Relaxed point defects in MgZn7O8 (Cm)

Each is one defect in a periodic cell, named by the atoms that it adds and removes. Nearby atoms may have rearranged, and its site needn't be the most stable one. Unless it was free, the lattice is the bulk crystal's, which may come from another functional.

One O vacancy (Mg8O63Zn56, charge +1, atomic moments summing to 0.5 μB), relaxed in r2SCAN:
127
Lattice="-10.3986 6.4776 -0.0001 10.3986 6.4776 0.0001 0.0008 6.4776 -11.2193" pbc="T T T"
O 2 9.711 -11.213
Zn -5.183 12.956 -11.214
O -3.198 12.955 -11.215
O 1.999 16.194 -11.213
Zn -2.595 8.111 -10.309
O -0.607 8.078 -10.287
Zn 2.626 8.081 -10.291
Zn -7.777 11.348 -10.296
O -5.808 11.331 -10.29
Zn -2.579 11.329 -10.284
O -0.599 11.34 -10.29
Zn 2.621 11.345 -10.285
O 4.603 11.328 -10.288
Zn 7.803 11.328 -10.308
O -5.804 14.583 -10.291
Zn -2.581 14.583 -10.286
O -0.601 14.57 -10.29
Zn 2.623 14.561 -10.283
O 4.605 14.585 -10.289
O -0.608 17.831 -10.288
Zn 0.026 8.182 -8.47
Zn 0.025 17.727 -8.47
O -3.171 8.085 -8.413
O 1.967 8.088 -8.408
O -8.432 11.341 -8.409
Zn -5.191 11.348 -8.424
O -3.209 11.34 -8.416
Zn 0.015 11.339 -8.423
O 1.994 11.327 -8.412
Zn 5.212 11.34 -8.424
O 7.228 11.347 -8.411
Zn -5.186 14.56 -8.425
O -3.205 14.569 -8.415
Zn 0.015 14.566 -8.424
O 1.994 14.574 -8.412
Zn 5.212 14.565 -8.424
Zn -2.618 6.479 -7.478
Zn 2.623 6.474 -7.483
Zn -7.769 9.706 -7.47
O -5.794 9.715 -7.485
Zn -2.601 9.731 -7.479
O -0.611 9.703 -7.468
Zn 2.633 9.719 -7.467
O 4.606 9.714 -7.484
Zn 7.803 9.7 -7.474
Zn 2.624 12.95 -7.482
O -5.81 12.955 -7.469
Zn -2.579 12.952 -7.469
O -0.599 12.953 -7.476
O 4.613 12.953 -7.47
O -0.606 16.205 -7.468
Mg -5.185 6.479 -5.609
O -3.194 6.477 -5.626
O 1.972 6.477 -5.62
Mg -10.381 9.71 -5.61
O -8.422 9.715 -5.613
Zn -5.19 9.723 -5.598
O -3.201 9.72 -5.609
Mg 0.015 9.724 -5.611
O 1.974 9.715 -5.613
Zn 5.213 9.714 -5.599
O 7.201 9.712 -5.606
Mg -5.188 12.958 -5.612
O -3.229 12.956 -5.612
Zn 0.026 12.954 -5.597
O 2.011 12.952 -5.609
Zn 0.031 6.479 -5.52
Zn 2.622 4.84 -4.672
Zn -2.593 4.852 -4.664
O -0.607 4.853 -4.701
Zn -7.775 8.102 -4.672
O -5.793 8.087 -4.686
Zn -2.596 8.103 -4.666
O -0.609 8.103 -4.7
Zn 2.621 8.114 -4.671
O 4.59 8.086 -4.686
Zn 7.822 8.081 -4.669
Zn -2.58 11.35 -4.673
O -0.601 11.325 -4.687
Zn 2.625 11.325 -4.67
O 4.606 11.347 -4.686
O -5.808 11.351 -4.687
O -0.598 14.585 -4.687
O -3.208 4.858 -2.804
Zn 0.003 4.865 -2.799
O 1.981 4.861 -2.812
O -8.407 8.095 -2.805
Zn -5.201 8.109 -2.807
O -3.212 8.098 -2.806
Zn 0.005 8.097 -2.801
O 1.983 8.094 -2.81
Zn 5.199 8.108 -2.81
O 7.183 8.103 -2.809
Zn -5.195 11.328 -2.813
O -3.212 11.333 -2.809
O 1.989 11.336 -2.806
Zn 5.204 11.328 -2.809
Zn 0.007 11.351 -2.815
Zn 0.012 14.561 -2.816
Zn -2.586 3.236 -1.865
O -0.605 3.236 -1.872
Zn 2.609 3.24 -1.877
Zn -7.78 6.475 -1.867
O -5.803 6.478 -1.869
Zn -2.592 6.479 -1.871
O -0.608 6.481 -1.864
Zn 2.614 6.476 -1.864
O 4.59 6.478 -1.873
Zn 7.806 6.481 -1.889
O -5.81 9.72 -1.859
Zn -2.588 9.718 -1.866
O -0.607 9.721 -1.872
Zn 2.609 9.716 -1.876
O 4.589 9.719 -1.859
O -0.61 12.957 -1.861
Mg -5.197 3.244 -0.003
O -3.231 3.244 -0.001
Zn 0.02 3.247 -0.005
Mg -10.388 6.478 -0.014
O -8.431 6.477 -0.001
Mg 0.007 6.479 -0.003
O 1.972 6.477 0.001
Zn 5.208 6.479 -0.001
O 7.198 6.48 -0.007
Mg -5.197 9.716 -0.004
O -3.231 9.714 -0.001
Zn 0.018 9.707 -0.006
